Relaxed surfaces of SrCd (Pm-3m)

Miller indices refer to the conventional cell with roughly a = 4.0 Å. A slab's termination, or an adsorbate's site, needn't be the most stable one. Unless it was free, the lattice is the bulk crystal's, which may come from another functional.

A (110) slab with C added as an adsorbate (CCd6Sr6), relaxed in RPBE with the first 8 atoms held:
13
Lattice="4.1539 5.8744 0 -4.1539 5.8744 0 0 0 21.2744" pbc="T T F"
Sr 0 0 6.477
Sr 0 5.874 6.477
Cd -2.077 2.937 6.573
Cd 2.077 2.937 6.573
Sr 0 2.937 9.387
Cd -2.077 5.874 9.387
Cd 2.077 5.874 9.387
Sr 0 8.812 9.387
C -0.001 8.812 12.131
Cd -1.891 2.937 12.265
Cd 1.891 2.937 12.268
Sr 0 6.175 12.291
Sr 0 11.448 12.291

A (110) slab with C added as an adsorbate (CCd6Sr6), relaxed in RPBE with the first 8 atoms held:
13
Lattice="4.1539 5.8744 0 -4.1539 5.8744 0 0 0 21.2744" pbc="T T F"
Sr 0 0 6.477
Sr 0 5.874 6.477
Cd -2.077 2.937 6.573
Cd 2.077 2.937 6.573
Sr 0 2.937 9.387
Cd -2.077 5.874 9.387
Cd 2.077 5.874 9.387
Sr 0 8.812 9.387
C 2.077 5.874 11.639
Cd 2.077 3.292 12.293
Cd 2.077 8.457 12.293
Sr -3.933 5.874 12.467
Sr -0.221 5.874 12.467

A (110) slab with C added as an adsorbate (CCd6Sr6), relaxed in RPBE with the first 8 atoms held:
13
Lattice="4.1539 5.8744 0 -4.1539 5.8744 0 0 0 21.2744" pbc="T T F"
Sr 0 0 6.477
Sr 0 5.874 6.477
Cd -2.077 2.937 6.573
Cd 2.077 2.937 6.573
Sr 0 2.937 9.387
Cd -2.077 5.874 9.387
Cd 2.077 5.874 9.387
Sr 0 8.812 9.387
C 2.077 4.168 10.958
Cd -2.077 8.072 12.094
Cd 2.077 8.235 12.17
Sr 0.097 5.277 12.313
Sr -0.097 11.152 12.313
